Relaxed point defects in Bi3Co3O11 (Pn-3)

Each is one defect in a periodic cell, named by the atoms that it adds and removes. Nearby atoms may have rearranged, and its site needn't be the most stable one. Unless it was free, the lattice is the bulk crystal's, which may come from another functional.

One O vacancy (Bi12Co12O43, net moment 6.1 μB), relaxed in r2SCAN:
67
Lattice="8.9584 0 0 0 8.9584 0 0 0 8.9584" pbc="T T T"
O 3.671 6.647 0.363
O 0.767 6.728 0.372
O 6.728 0.372 0.767
Co 6.778 2.249 0.845
O 6.669 4.151 0.789
Bi 1.086 3.898 1.018
Bi 3.898 1.018 1.086
O 6.695 6.738 1.072
O 3.148 3.145 1.28
O 5.448 2.236 2.186
O 7.906 2.211 2.217
O 4.828 5.286 2.199
O 2.186 5.448 2.236
Co 6.706 5.358 2.238
Co 3.598 6.725 2.228
Co 0.845 6.778 2.249
O 2.217 7.906 2.211
Co 6.734 8.111 2.229
O 8.604 8.227 2.198
O 8.588 5.321 2.304
O 4.822 8.165 2.309
O 3.145 1.28 3.148
O 1.28 3.148 3.145
Bi 3.503 3.503 3.503
O 6.733 6.746 3.497
Co 6.725 2.228 3.598
O 6.647 0.363 3.671
O 6.776 4.116 3.655
Bi 1.018 1.086 3.898
O 3.655 6.776 4.116
O 0.789 6.669 4.151
Bi 8.953 4.5 4.469
Bi 4.469 8.953 4.5
O 5.286 2.199 4.828
O 8.165 2.309 4.822
O 2.199 4.828 5.286
Bi 7.916 7.9 5.332
O 2.304 8.588 5.321
O 2.236 2.186 5.448
Bi 5.414 5.414 5.414
Co 2.238 6.706 5.358
O 7.639 5.754 5.752
O 5.752 7.639 5.754
O 0.363 3.671 6.647
O 0.372 0.767 6.728
O 4.151 0.789 6.669
O 6.738 1.072 6.695
Co 5.358 2.238 6.706
Co 8.111 2.229 6.734
O 6.746 3.497 6.733
Co 2.228 3.598 6.725
O 1.072 6.695 6.738
O 3.497 6.733 6.746
Co 2.249 0.845 6.778
O 4.116 3.655 6.776
O 5.754 5.752 7.639
O 7.638 7.638 7.638
O 2.211 2.217 7.906
Bi 7.9 5.332 7.916
Bi 5.332 7.916 7.9
Co 2.229 6.734 8.111
O 2.309 4.822 8.165
O 2.198 8.604 8.227
O 8.227 2.198 8.604
O 5.321 2.304 8.588
Bi 8.867 8.867 8.867
Bi 4.5 4.469 8.953
